Relaxed structures from a DFT study of RuO4 adsorbed on hydroxylated anatase TiO2(001), with 4.7 terminal OH per nm²

They can include metastable forms and reference structures, such as a clean host or a free molecule. Learned potentials proposed many of the starting structures, and made any amorphous part.

A slab (H12O82RuTi36), relaxed in r2SCAN+rVV10 with the first 63 atoms held:
131
Lattice="11.3252 0 0 0 11.3252 0 0 0 29" pbc="T T F"
H 8.209 0.358 5
H 1.219 0.565 5.51
H 5.074 3.08 5.616
O 7.602 0.597 5.709
H 11.316 2.146 5.725
O 0.296 0.587 5.818
O 3.492 0.589 5.821
H 3.692 1.567 5.768
H 7.426 2.144 5.76
O 11.254 3.138 5.788
O 4.137 3.077 5.883
O 7.269 3.125 5.881
O 0.017 5.879 6.621
O 3.733 5.895 6.627
O 7.56 5.909 6.598
O 11.28 9.149 6.622
O 3.805 9.166 6.598
O 7.571 9.197 6.658
Ti 11.31 4.165 7.205
Ti 3.755 10.856 7.22
Ti 7.536 10.867 7.233
Ti 3.772 4.221 7.28
Ti 7.527 4.213 7.252
Ti 11.322 10.812 7.269
Ti -0.001 7.499 7.414
Ti 3.772 7.538 7.405
Ti 7.549 7.511 7.417
O 9.453 11.131 7.65
O 5.666 11.151 7.643
O 1.909 3.917 7.657
O 9.411 4.004 7.693
O 5.644 4.198 7.778
O 5.663 7.532 7.775
O 9.434 7.519 7.785
O 1.884 7.566 7.78
O 1.871 10.9 7.752
O 3.765 3.738 9.233
O 7.541 3.722 9.218
O 11.323 3.737 9.187
O 7.551 11.246 9.197
O 11.315 11.25 9.237
O 3.781 11.277 9.204
O 3.774 7.502 9.328
O 7.546 7.479 9.333
O 11.324 7.494 9.337
Ti 1.874 3.714 9.639
Ti 9.431 3.734 9.633
Ti 5.655 11.305 9.639
Ti 9.438 11.298 9.65
Ti 5.659 3.75 9.663
Ti 1.887 7.501 9.727
Ti 5.658 7.518 9.728
Ti 9.437 7.51 9.728
Ti 1.89 11.271 9.658
O 1.877 1.839 10.058
O 5.665 1.846 10.059
O 9.434 1.844 10.06
O 1.883 5.615 10.093
O 5.657 5.631 10.125
O 9.435 5.617 10.103
O 1.894 9.389 10.119
O 5.66 9.404 10.093
O 9.427 9.398 10.096
O 5.642 11.285 11.601
O 9.443 11.295 11.636
O 1.873 3.722 11.67
O 5.664 3.721 11.694
O 9.427 3.723 11.678
O 1.889 7.512 11.67
O 5.658 7.517 11.7
O 9.43 7.508 11.689
O 1.882 11.296 11.659
Ti 1.888 9.415 12.039
Ti 5.657 9.408 12.034
Ti 9.433 9.413 12.033
Ti 5.651 1.825 12.078
Ti 1.884 1.865 12.106
Ti 9.425 1.863 12.093
Ti 1.883 5.615 12.096
Ti 5.667 5.587 12.126
Ti 9.431 5.599 12.126
O -0.001 9.376 12.433
O 3.771 9.413 12.441
O 7.546 9.412 12.425
O 3.758 1.845 12.538
O 7.548 1.813 12.501
O 11.315 1.816 12.545
O 3.776 5.615 12.53
O 11.323 5.592 12.538
O 7.54 5.619 12.574
O 5.666 1.396 13.962
O 1.894 6.04 13.989
O 1.881 9.421 13.989
O 9.439 9.437 13.976
O 5.661 9.477 13.984
O 1.878 1.744 14.106
O 9.407 1.701 14.084
O 5.632 5.788 14.115
O 9.452 5.846 14.069
Ti 0.003 9.396 14.349
Ti 7.548 9.405 14.348
Ti 3.772 9.436 14.363
Ti 3.789 1.431 14.514
Ti 7.533 1.378 14.471
Ti 11.321 1.453 14.507
Ti 0.009 6.074 14.505
Ti 3.77 6.104 14.483
Ti 7.556 6.053 14.56
O 3.812 7.782 15.119
O 7.537 7.773 15.122
O 11.283 7.777 15.129
O 7.597 11.05 15.149
O 11.306 11.111 15.08
O 3.728 11.07 15.165
O 4.157 2.539 15.854
O 7.165 2.512 15.87
H 3.892 3.503 15.95
O 0.255 5.008 15.898
O 3.414 4.981 15.904
H 0.081 4.034 16.033
H 7.527 4.064 16.045
O 7.609 5.053 16.001
H 6.215 2.528 16.104
O 11.221 2.471 16.056
H 2.478 4.976 16.171
H 10.627 2.178 16.758
O 1.543 9.569 16.971
O 2.163 0.903 17.337
Ru 1.315 10.919 17.959
O 11.003 11.315 18.05
O 1.887 10.576 19.501
